Relaxed structures: In0.25Ga0.75As0.25Sb0.75/In0.25Al0.1875Ga0.5625As0.25Sb0.75 on InAs(001)

Each layer is strained to the substrate's lattice, and an alloy is one quasirandom cell.

A superlattice of the two layers (Al5As13Ga30In13Sb35), relaxed in r2SCAN:
96
Lattice="8.6069 0 0 0 8.6069 0 0 0 36.7434" pbc="T T T"
In 4.417 8.582 0.845
In 8.473 0.079 0.888
Ga 0.057 4.251 0.866
Ga 4.217 4.342 0.857
As 2.168 4.359 2.275
Sb 6.416 4.306 2.353
Sb 2.169 8.535 2.426
As 6.411 0.009 2.536
Ga 2.233 6.327 3.837
Ga 6.347 2.103 3.891
In 2.261 2.269 3.895
Ga 6.367 6.509 3.851
As 4.316 6.426 5.27
Sb 8.591 6.429 5.293
As 4.402 2.152 5.417
Sb 8.518 2.151 5.396
Ga 4.356 4.327 6.694
Ga 4.33 8.557 6.706
Ga 8.56 4.324 6.848
Ga 8.591 8.561 6.849
Sb 2.183 4.371 8.226
Sb 6.424 4.316 8.338
Sb 2.186 8.517 8.268
Sb 6.432 8.591 8.384
In 2.155 2.152 9.898
Ga 6.435 2.198 9.905
Ga 2.168 6.431 9.866
Ga 6.444 6.412 9.891
Sb 4.309 6.378 11.401
Sb 8.604 6.386 11.41
Sb 4.38 2.248 11.528
Sb 8.517 2.24 11.541
Ga 0.064 4.363 13.12
Ga 4.244 4.361 13.077
In 4.426 8.574 13.08
In 8.462 8.57 13.151
As 2.193 4.418 14.499
Sb 6.419 4.33 14.601
Sb 2.178 8.502 14.662
As 6.402 8.597 14.791
Ga 6.362 2.106 16.116
In 2.253 2.283 16.063
Ga 2.269 6.334 16.123
Ga 6.347 6.509 16.128
Sb 8.597 6.432 17.536
As 4.386 2.162 17.605
Sb 8.54 2.166 17.609
As 4.328 6.436 17.581
Ga 4.367 4.293 18.941
Ga 4.317 0.008 18.961
Ga 8.552 4.326 19.083
Al 0.005 8.578 19.093
Sb 2.185 4.357 20.449
Sb 6.435 0.094 20.606
Sb 6.43 4.232 20.594
Sb 2.196 8.536 20.559
Ga 2.207 6.398 22.091
In 2.095 2.194 22.182
In 6.409 6.449 22.237
Al 6.555 2.189 22.278
As 8.572 2.257 23.743
Sb 0.147 6.369 23.714
Sb 4.362 2.24 23.784
Sb 4.159 6.363 23.846
In 0.094 0.086 25.263
Ga 0.102 4.232 25.273
In 4.18 0.031 25.436
Ga 4.183 4.264 25.431
As 2.101 4.253 26.814
Sb 6.488 4.283 26.793
As 2.084 0.036 26.979
Sb 6.494 0.016 26.956
Ga 2.123 6.424 28.2
Ga 2.067 2.175 28.281
Ga 6.477 6.41 28.336
Al 6.58 2.191 28.444
As 0.068 2.172 29.783
Sb 4.26 2.167 29.79
Sb 0.026 6.437 29.804
Sb 4.282 6.444 29.805
Al 0.025 0.121 31.214
Ga 0.058 4.201 31.217
Ga 4.29 0.028 31.345
Ga 4.259 4.282 31.338
Sb 6.506 4.161 32.718
Sb 6.502 0.15 32.825
Sb 2.114 8.564 32.845
Sb 2.111 4.33 32.852
In 6.497 6.404 34.311
Ga 2.103 6.446 34.403
Al 6.582 2.227 34.527
In 2.038 2.141 34.57
Sb 4.242 6.37 35.927
Sb 4.398 2.256 36.03
Sb 0.051 6.384 36.041
As 8.504 2.255 36.112
